Relaxed surfaces of SrNdAlO4 (I4mm)

Miller indices refer to the conventional cell with roughly a = 3.7 Å, c = 12.4 Å. A slab's termination, or an adsorbate's site, needn't be the most stable one. Unless it was free, the lattice is the bulk crystal's, which may come from another functional.

A (001) slab (3 Al, 3 Nd, 12 O and 3 Sr atoms), relaxed in r2SCAN with the first 7 atoms held:
21
Lattice="3.7362 0 0 0 3.7362 0 0 0 31.9334" pbc="T T F"
O 1.868 1.868 13.951
Sr 0 0 14.214
Al 1.868 1.868 15.936
O 1.868 0 16.064
O 0 1.868 16.064
Nd 0 0 17.727
O 1.868 1.868 17.982
O 0 0 7.8
Sr 1.868 1.868 7.898
Al 0 0 9.661
O 1.868 0 9.864
O 0 1.868 9.864
Nd 1.868 1.868 11.478
O 0 0 11.833
O 0 0 20.234
Sr 1.868 1.868 20.382
Al 0 0 22.154
O 1.868 0 22.325
O 0 1.868 22.325
Nd 1.868 1.868 23.923
O 0 0 24.271

A (110) slab (4 Al, 4 Nd, 16 O and 4 Sr atoms), relaxed in r2SCAN:
28
Lattice="5.2838 0 0 -2.6419 6.1912 0 0 0 26.0875" pbc="T T F"
O 1.092 1.965 7.997
Sr -2.621 6.154 8.92
O 0.042 6.025 9.023
Al 2.469 1.74 9.146
Nd 0.031 3.572 9.174
O 2.795 3.707 9.221
O 4.061 1.76 10.216
O 1.39 1.831 10.574
Al -0.006 1.664 11.717
Nd 2.681 3.516 11.72
O -0.013 3.758 11.676
O 2.649 5.912 11.732
Sr 0.02 6.18 11.714
O 3.902 1.836 12.942
O 1.26 1.836 13.145
Al 2.636 1.664 14.371
Nd 0.039 3.516 14.367
O 2.628 3.758 14.412
O 0.007 5.912 14.355
Sr -2.622 6.18 14.374
O 4.032 1.831 15.514
O 1.419 1.76 15.872
Al -0.173 1.74 16.941
Nd 2.673 3.572 16.914
O 0.153 3.707 16.866
O 2.684 6.025 17.065
Sr 0.02 6.154 17.168
O 3.734 1.965 18.091

A (100) slab (6 Al, 6 Nd, 24 O and 6 Sr atoms), relaxed in r2SCAN:
42
Lattice="3.7362 0 0 0 12.3824 0 0 0 24.8605" pbc="T T F"
O 1.868 2.049 7.546
O 1.868 7.955 7.706
Sr 0 12.372 7.781
Nd 0 3.607 7.91
O 0 5.875 7.893
Al 0 7.777 7.875
O 0 10.002 8.053
O 1.868 12.219 9.426
Nd 1.868 9.683 9.461
Al 1.868 1.767 9.569
O 0 1.864 9.552
O 1.868 3.762 9.594
Sr 1.868 6.189 9.668
O 0 7.948 9.686
O 1.868 1.818 11.437
Al 0 7.904 11.527
O 1.868 8.012 11.533
Sr 0 12.374 11.462
Nd 0 3.512 11.585
O 0 5.897 11.585
O 0 9.946 11.584
Al 1.868 1.713 13.334
O 0 1.821 13.327
O 1.868 3.755 13.276
Nd 1.868 9.703 13.276
O 1.868 12.088 13.276
Sr 1.868 6.183 13.398
O 0 8.009 13.424
O 1.868 1.756 15.175
Sr 0 12.38 15.193
Al 0 7.959 15.292
O 1.868 8.055 15.308
O 0 9.953 15.267
Nd 0 3.492 15.399
O 0 6.028 15.435
O 1.868 3.811 16.807
Al 1.868 1.586 16.985
Nd 1.868 9.798 16.95
O 1.868 12.066 16.967
Sr 1.868 6.18 17.079
O 0 1.764 17.155
O 0 8.241 17.315

A (101) slab (8 Al, 8 Nd, 32 O and 8 Sr atoms), relaxed in r2SCAN with the first 20 atoms held:
56
Lattice="3.7362 0 0 0 12.9338 0 0 0 29.8644" pbc="T T F"
Sr 1.868 4.306 12.628
Sr 0 10.773 12.628
O 0 6.077 13.162
O 1.868 12.544 13.162
Nd 0 1.203 13.643
Nd 1.868 7.67 13.643
O 0 3.515 14.34
O 1.868 9.982 14.34
Al 0 5.416 14.914
Al 1.868 11.883 14.914
O 1.868 5.538 14.951
O 0 12.004 14.951
O 1.868 0.907 15.505
O 0 7.374 15.505
Sr 1.868 3.227 16.205
Sr 0 9.694 16.205
O 0 4.998 16.739
O 1.868 11.465 16.739
Nd 0 0.123 17.219
Nd 1.868 6.59 17.219
O 1.868 7.697 7.575
Al 0 7.988 7.932
O 0 9.565 8.671
O 1.868 3.15 8.851
Sr 1.868 5.381 9.101
Sr 0 11.898 9.169
O 1.868 0.488 9.526
O 0 7.062 9.46
Nd 0 2.344 9.91
Nd 1.868 8.819 10.141
O 0 4.677 10.793
O 1.868 10.99 10.841
Al 1.868 0.118 11.342
Al 0 6.484 11.332
O 0 0.137 11.395
O 1.868 6.659 11.365
O 0 8.437 11.907
O 1.868 1.968 12.013
O 0 2.449 17.997
O 1.868 8.925 17.976
Al 0 4.258 18.494
O 1.868 4.459 18.546
Al 1.868 10.812 18.467
O 0 10.871 18.528
O 0 6.369 19.012
O 1.868 12.668 19.095
Sr 0 8.624 19.732
Sr 1.868 2.075 20.118
O 0 4.169 20.476
O 1.868 10.386 20.478
Nd 1.868 5.567 20.617
Nd 0 11.949 20.726
O 0 1.058 21.233
O 1.868 7.743 21.356
Al 1.868 9.38 21.971
O 0 9.782 22.321
